Relaxed structures: Fm-3m SrF2(111) on P63/mmc BaAgSb(0001)

8 cells of SrF2(111) on 6 of BaAgSb(0001), with [10-1] along [01-10]; the film is strained by +2.8% and +2.8% in the plane and −2.3% along its normal. The learned potential PET-MAD placed the film on the substrate, for up to three pairs of terminations. DFT then relaxed up to 6 Å on each side of the interface, with the rest of the substrate held and the rest of the film rigid, and the same atoms of each slab alone.

The interface (30 Ag, 30 Ba, 96 F, 30 Sb and 48 Sr atoms), relaxed in r2SCAN+rVV10:
234
Lattice="-7.2661 -4.1951 0 7.2661 -12.5853 0 0 0 56" pbc="T T F"
Ba 7.148 -12.65 6.758
Ba 4.726 -8.455 6.758
Ba 2.304 -4.26 6.758
Sb 0.002 -13.981 8.544
Sb -2.42 -9.786 8.544
Sb -4.843 -5.591 8.544
Ag 0.064 -11.15 8.584
Ag -2.358 -6.955 8.584
Ag -4.78 -2.76 8.584
Ag 4.799 -11.213 8.825
Sb 2.432 -9.781 8.784
Ag 2.377 -7.018 8.825
Sb 0.01 -5.586 8.784
Ag -0.045 -2.823 8.825
Sb -2.412 -1.391 8.784
Ba 0.022 -16.766 11.004
Ba -2.4 -12.571 11.004
Ba 2.393 -12.599 10.95
Ba -4.822 -8.376 11.004
Ba -0.029 -8.404 10.95
Ba -2.451 -4.209 10.95
Ag 0 -13.984 13.291
Sb 0 -11.187 13.291
Sb 4.844 -11.187 13.291
Ag -2.422 -9.789 13.291
Ag 2.422 -9.789 13.291
Sb -2.422 -6.992 13.291
Sb 2.422 -6.992 13.291
Ag -4.844 -5.593 13.291
Ag 0 -5.594 13.291
Sb -4.844 -2.797 13.291
Sb 0 -2.797 13.291
Ag -2.422 -1.398 13.291
Ba 2.422 -12.585 15.593
Ba 0 -8.39 15.593
Ba 4.844 -8.39 15.593
Ba -2.422 -4.195 15.593
Ba 2.422 -4.195 15.593
Ba 0 0 15.593
Sb 0 -13.984 17.895
Ag 0 -11.187 17.895
Ag 4.844 -11.187 17.895
Sb -2.422 -9.789 17.895
Sb 2.422 -9.789 17.895
Ag -2.422 -6.992 17.895
Ag 2.422 -6.992 17.895
Sb -4.844 -5.593 17.895
Sb 0 -5.594 17.895
Ag -4.844 -2.797 17.895
Ag 0 -2.797 17.895
Sb -2.422 -1.398 17.895
Ba 2.422 -12.585 20.198
Ba 0 -8.39 20.198
Ba 4.844 -8.39 20.198
Ba -2.422 -4.195 20.198
Ba 2.422 -4.195 20.198
Ba 0 0 20.198
Ag 0 -13.984 22.5
Sb 0 -11.187 22.5
Sb 4.844 -11.187 22.5
Ag -2.422 -9.789 22.5
Ag 2.422 -9.789 22.5
Sb -2.422 -6.992 22.5
Sb 2.422 -6.992 22.5
Ag -4.844 -5.593 22.5
Ag 0 -5.594 22.5
Sb -4.844 -2.797 22.5
Sb 0 -2.797 22.5
Ag -2.422 -1.398 22.5
Ba -2.411 -12.576 24.83
Ba 2.437 -12.605 24.753
Ba -0.012 -8.372 24.778
Ba -2.396 -4.201 24.786
Ba -0.017 -0.01 24.848
Ba 2.414 -4.23 24.868
Sb 2.464 -9.789 26.941
Ag -0.047 -11.227 26.959
Sb -4.86 -5.615 26.968
Ag -4.881 -2.824 27.018
Ag -2.461 -7.042 27.068
Sb -0.004 -14.006 27.172
Ag 4.893 -11.151 27.158
Sb -2.441 -9.813 27.231
Ag 2.471 -7.001 27.197
Sb 0.027 -5.605 27.284
Ag 0.065 -2.804 27.252
Sb -2.358 -1.382 27.301
Ba 2.396 -12.546 28.916
Ba 0.065 -8.557 28.988
Ba -2.559 -4.24 28.975
F 1.982 -9.696 31.044
F 2.506 -13.789 31.266
F -1.08 -7.655 31.289
F -4.601 -5.422 31.319
F -1.255 -3.495 31.265
F 6.131 -11.797 31.52
F -1.126 -11.745 31.463
F 2.468 -5.522 31.566
Sr 5.01 -9.686 31.944
Sr 1.323 -3.392 31.912
Sr 1.283 -15.996 31.97
Sr 4.962 -13.869 32.004
Sr -2.422 -9.741 32.015
Sr 1.176 -11.706 32.224
Sr 1.3 -7.557 32.191
Sr -2.323 -5.577 32.224
F 0.12 -13.874 32.843
F 3.615 -11.667 32.784
F 3.669 -7.746 32.823
F -3.554 -3.364 32.835
F 0.115 -1.37 32.769
F -3.533 -7.599 32.854
F 0.029 -5.504 32.89
F 0.014 -9.632 32.952
F 1.291 -3.403 34.437
F 1.279 -16.008 34.453
F 4.926 -13.857 34.458
F -2.398 -9.73 34.489
F 4.952 -9.708 34.456
F 1.271 -11.783 34.602
F 1.294 -7.581 34.589
F -2.361 -5.503 34.596
Sr 0.07 -13.916 35.297
Sr 3.72 -11.775 35.277
Sr 0.038 -9.682 35.346
Sr -3.584 -7.625 35.304
Sr 3.724 -7.627 35.295
Sr 0.09 -5.476 35.323
Sr -3.574 -3.384 35.291
Sr 0.086 -1.316 35.259
F 2.493 -13.893 36.08
F -1.14 -11.796 36.08
F 6.126 -11.796 36.08
F 2.493 -9.698 36.08
F -1.14 -7.6 36.08
F -4.773 -5.503 36.08
F 2.493 -5.503 36.08
F -1.14 -3.405 36.08
F 0.072 -13.891 37.77
F 3.705 -11.793 37.77
F 0.072 -9.696 37.77
F -3.561 -7.598 37.77
F 3.705 -7.598 37.77
F 0.072 -5.501 37.77
F -3.561 -3.403 37.77
F 0.072 -1.306 37.77
Sr 2.494 -13.891 38.553
Sr -1.139 -11.794 38.553
Sr 6.127 -11.794 38.553
Sr 2.494 -9.696 38.553
Sr -1.139 -7.598 38.553
Sr -4.772 -5.501 38.553
Sr 2.494 -5.501 38.553
Sr -1.139 -3.403 38.553
F 1.282 -15.991 39.337
F 4.915 -13.893 39.337
F 1.282 -11.796 39.337
F -2.351 -9.698 39.337
F 4.915 -9.698 39.337
F 1.282 -7.6 39.337
F -2.351 -5.503 39.337
F 1.282 -3.405 39.337
F 2.494 -13.891 41.028
F -1.139 -11.793 41.028
F 6.127 -11.793 41.028
F 2.494 -9.696 41.028
F -1.139 -7.598 41.028
F -4.772 -5.501 41.028
F 2.494 -5.501 41.028
F -1.139 -3.403 41.028
Sr 1.283 -15.989 41.811
Sr 4.916 -13.891 41.811
Sr 1.283 -11.794 41.811
Sr -2.35 -9.696 41.811
Sr 4.916 -9.696 41.811
Sr 1.283 -7.598 41.811
Sr -2.35 -5.501 41.811
Sr 1.283 -3.403 41.811
F 0.071 -13.893 42.595
F 3.704 -11.796 42.595
F 0.071 -9.698 42.595
F -3.562 -7.6 42.595
F 3.704 -7.6 42.595
F 0.071 -5.503 42.595
F -3.562 -3.405 42.595
F 0.071 -1.308 42.595
F 1.283 -15.989 44.285
F 4.916 -13.891 44.285
F 1.283 -11.793 44.285
F -2.35 -9.696 44.285
F 4.916 -9.696 44.285
F 1.283 -7.598 44.285
F -2.35 -5.501 44.285
F 1.283 -3.403 44.285
Sr 0.067 -13.891 45.07
Sr 3.7 -11.794 45.07
Sr 0.067 -9.696 45.07
Sr -3.566 -7.599 45.07
Sr 3.7 -7.599 45.07
Sr 0.067 -5.501 45.07
Sr -3.566 -3.403 45.07
Sr 0.067 -1.306 45.07
F 2.493 -13.893 45.861
F -1.14 -11.795 45.861
F 6.126 -11.795 45.861
F 2.493 -9.698 45.861
F -1.14 -7.6 45.861
F -4.773 -5.503 45.861
F 2.493 -5.503 45.861
F -1.14 -3.405 45.861
F 0.073 -13.893 47.522
F 3.706 -11.796 47.522
F 0.073 -9.698 47.522
F -3.56 -7.601 47.522
F 3.706 -7.601 47.522
F 0.073 -5.503 47.522
F -3.56 -3.406 47.522
F 0.073 -1.308 47.522
Sr 2.493 -13.896 48.308
Sr -1.141 -11.798 48.308
Sr 6.126 -11.798 48.308
Sr 2.493 -9.701 48.308
Sr -1.141 -7.603 48.308
Sr -4.774 -5.506 48.308
Sr 2.493 -5.506 48.308
Sr -1.141 -3.408 48.308
F 1.283 -15.992 49.062
F 4.916 -13.895 49.062
F 1.283 -11.797 49.062
F -2.35 -9.7 49.062
F 4.916 -9.7 49.062
F 1.283 -7.602 49.062
F -2.35 -5.505 49.062
F 1.283 -3.407 49.062

The strained slab of Fm-3m SrF2(111) alone (96 F and 48 Sr atoms), relaxed in r2SCAN+rVV10:
144
Lattice="-7.2661 -4.1951 0 7.2661 -12.5853 0 0 0 32" pbc="T T F"
F 2.514 -13.921 7.122
F -1.119 -11.824 7.124
F 6.148 -11.825 7.122
F 2.513 -9.725 7.121
F -1.12 -7.628 7.12
F -4.752 -5.529 7.123
F 2.517 -5.53 7.123
F -1.119 -3.433 7.123
Sr 1.302 -16.019 7.875
Sr 4.936 -13.923 7.876
Sr 1.303 -11.824 7.875
Sr -2.33 -9.729 7.875
Sr 4.935 -9.728 7.875
Sr 1.301 -7.629 7.875
Sr -2.332 -5.535 7.875
Sr 1.3 -3.435 7.875
F 0.09 -13.923 8.662
F 3.724 -11.825 8.662
F 0.092 -9.729 8.664
F -3.545 -7.634 8.662
F 3.723 -7.631 8.662
F 0.091 -5.533 8.665
F -3.54 -3.438 8.662
F 0.086 -1.339 8.661
F 1.302 -16.021 10.321
F 4.934 -13.923 10.321
F 1.3 -11.824 10.324
F -2.333 -9.728 10.321
F 4.934 -9.728 10.322
F 1.301 -7.629 10.322
F -2.332 -5.533 10.322
F 1.3 -3.434 10.322
Sr 0.087 -13.924 11.114
Sr 3.721 -11.826 11.113
Sr 0.088 -9.728 11.114
Sr -3.546 -7.631 11.113
Sr 3.72 -7.631 11.113
Sr 0.088 -5.534 11.114
Sr -3.544 -3.436 11.113
Sr 0.088 -1.338 11.113
F 2.51 -13.924 11.898
F -1.123 -11.826 11.898
F 6.143 -11.826 11.898
F 2.51 -9.729 11.898
F -1.123 -7.631 11.898
F -4.756 -5.534 11.898
F 2.51 -5.534 11.898
F -1.123 -3.436 11.898
F 0.089 -13.922 13.588
F 3.722 -11.824 13.588
F 0.089 -9.726 13.588
F -3.544 -7.629 13.588
F 3.722 -7.629 13.588
F 0.089 -5.531 13.588
F -3.544 -3.434 13.588
F 0.089 -1.336 13.588
Sr 2.511 -13.922 14.371
Sr -1.122 -11.824 14.371
Sr 6.144 -11.824 14.371
Sr 2.511 -9.727 14.371
Sr -1.122 -7.629 14.371
Sr -4.755 -5.532 14.371
Sr 2.511 -5.532 14.371
Sr -1.122 -3.434 14.371
F 1.299 -16.021 15.155
F 4.932 -13.924 15.155
F 1.299 -11.826 15.155
F -2.334 -9.729 15.155
F 4.932 -9.729 15.155
F 1.299 -7.631 15.155
F -2.334 -5.534 15.155
F 1.299 -3.436 15.155
F 2.511 -13.922 16.846
F -1.122 -11.824 16.846
F 6.144 -11.824 16.846
F 2.511 -9.727 16.846
F -1.122 -7.629 16.846
F -4.755 -5.531 16.846
F 2.511 -5.531 16.846
F -1.122 -3.434 16.846
Sr 1.3 -16.019 17.629
Sr 4.933 -13.922 17.629
Sr 1.3 -11.824 17.629
Sr -2.333 -9.726 17.629
Sr 4.933 -9.727 17.629
Sr 1.3 -7.629 17.629
Sr -2.333 -5.532 17.629
Sr 1.3 -3.434 17.629
F 0.088 -13.924 18.413
F 3.721 -11.826 18.413
F 0.088 -9.729 18.413
F -3.545 -7.631 18.413
F 3.721 -7.631 18.413
F 0.088 -5.534 18.413
F -3.545 -3.436 18.413
F 0.088 -1.338 18.413
F 1.3 -16.019 20.103
F 4.933 -13.922 20.103
F 1.3 -11.824 20.103
F -2.333 -9.726 20.103
F 4.933 -9.727 20.103
F 1.3 -7.629 20.103
F -2.333 -5.531 20.103
F 1.3 -3.434 20.103
Sr 0.084 -13.922 20.888
Sr 3.717 -11.824 20.888
Sr 0.084 -9.727 20.888
Sr -3.549 -7.629 20.888
Sr 3.717 -7.629 20.888
Sr 0.084 -5.532 20.888
Sr -3.549 -3.434 20.888
Sr 0.084 -1.337 20.888
F 2.51 -13.923 21.678
F -1.123 -11.826 21.678
F 6.143 -11.826 21.678
F 2.51 -9.728 21.678
F -1.123 -7.631 21.678
F -4.756 -5.533 21.678
F 2.51 -5.533 21.678
F -1.123 -3.436 21.678
F 0.09 -13.924 23.34
F 3.723 -11.826 23.34
F 0.09 -9.729 23.34
F -3.543 -7.631 23.34
F 3.723 -7.631 23.34
F 0.09 -5.534 23.34
F -3.543 -3.436 23.34
F 0.09 -1.339 23.34
Sr 2.51 -13.927 24.126
Sr -1.124 -11.829 24.126
Sr 6.143 -11.829 24.126
Sr 2.51 -9.732 24.126
Sr -1.124 -7.634 24.126
Sr -4.757 -5.536 24.126
Sr 2.51 -5.536 24.126
Sr -1.123 -3.439 24.126
F 1.3 -16.023 24.88
F 4.933 -13.925 24.88
F 1.3 -11.828 24.88
F -2.333 -9.73 24.88
F 4.933 -9.73 24.88
F 1.3 -7.633 24.88
F -2.333 -5.535 24.88
F 1.3 -3.438 24.88
